Relaxed surfaces of In3CuTe2P2 (Fmm2)

Miller indices refer to the conventional cell with roughly a = 8.6 Å, b = 8.6 Å, c = 12.3 Å. A slab's termination, or an adsorbate's site, needn't be the most stable one. Unless it was free, the lattice is the bulk crystal's, which may come from another functional.

A (100) slab (3 Cu, 9 In, 6 P and 6 Te atoms), relaxed in r2SCAN with the first 8 atoms held:
24
Lattice="7.4959 0 0 -2.6676 7.0052 0 0 0 25.1242" pbc="T T F"
Cu 4.48 2.078 11.427
Te -0.433 2.69 11.427
In -0.534 5.535 11.427
Te 2.16 6.453 11.427
P 3.569 2.707 13.413
In 1.205 1.753 13.555
In 3.619 5.255 13.555
P -1.513 6.209 13.697
Te -0.188 2.871 6.928
Te 2.078 6.159 6.928
In 4.948 1.756 7.838
Cu -0.111 5.243 7.854
In 1.144 1.777 9.181
In 3.574 5.304 9.181
P -1.544 6.231 9.201
P 3.464 2.779 9.535
In 4.618 1.984 15.633
Te -0.217 2.977 15.728
Te 1.969 6.149 15.728
Cu -0.792 5.712 15.803
In 1.482 1.468 17.444
In 3.984 5.098 17.444
P 3.685 2.627 17.917
P -1.308 6.068 17.995

A (112) slab (5 Cu, 15 In, 10 P and 10 Te atoms), relaxed in r2SCAN with the first 8 atoms held:
40
Lattice="6.018 0 0 -0.008 17.2405 0 0 0 23.3584" pbc="T T F"
In 0 6.274 11.536
Cu -0.004 14.836 11.479
Te 1.615 8.618 11.564
P 1.401 13.063 11.711
Te 1.388 17.082 11.723
In 0.002 2.317 11.88
P 1.606 4.303 11.855
In -0.002 10.937 11.88
Te 1.6 4.153 7.191
P 1.81 8.327 7.198
Te 1.604 12.921 7.188
P 1.623 17.192 7.185
Cu 0.701 1.843 7.834
In 0.614 10.36 7.833
In 0.267 6.513 7.936
In 0.211 15.347 8.017
Cu 2.895 8.265 9.207
In 2.981 17.067 9.29
Te 4.673 2.123 9.387
Te 4.388 10.533 9.534
In 2.959 4.398 9.647
P 4.371 6.547 9.584
In 2.993 13.038 9.696
P 4.514 15.06 9.796
Te 4.555 15.075 13.713
P 4.352 2.422 13.831
Cu 2.834 4.142 13.784
In 2.905 12.683 13.771
Te 4.391 6.321 13.905
In 3.067 0.243 14.003
P 4.628 10.83 13.989
In 3.031 8.869 14.111
In 0.234 2.117 15.434
Cu 0.332 10.591 15.389
In 0.61 6.763 15.565
In 0.599 15.247 15.589
P 1.682 0.18 16.179
Te 1.754 4.295 16.24
P 1.597 8.929 16.175
Te 1.552 12.763 16.268

A (113) slab (4 Cu, 12 In, 8 P and 8 Te atoms), relaxed in r2SCAN with the first 12 atoms held:
32
Lattice="6.018 0 0 -3.015 10.9352 0 0 0 27.2439" pbc="T T F"
In 3.009 6.966 11.207
P -1.405 8.918 11.575
In 3.007 10.913 11.65
Te 1.619 2.27 12.139
In 0.002 4.482 12.906
P 1.405 6.6 13.159
Cu 0 8.383 13.281
Te 1.392 10.537 13.963
In 3.013 1.998 14.604
P 4.617 3.95 14.971
In 3.011 5.946 15.047
Te -1.392 8.237 15.536
Te -1.536 9.631 7.043
P 1.795 2.845 7.86
In 0.299 0.891 8.183
Te 1.739 7.267 8.678
In 0.615 4.723 8.862
In -0.085 9.393 9.384
P 4.376 0.576 9.793
Cu 2.954 2.355 9.753
Te 4.384 4.523 10.579
In 3.037 10.452 16.253
P 1.346 1.698 16.56
Cu -0.149 3.418 16.817
Te 1.379 5.571 17.393
In -0.044 8.034 18.063
In 3.198 1.21 18.177
P 1.548 10.013 18.294
In 3.599 5.641 19.115
Te 4.813 3.141 19.3
Cu 3.107 8.98 19.417
P -1.388 7.619 20.168
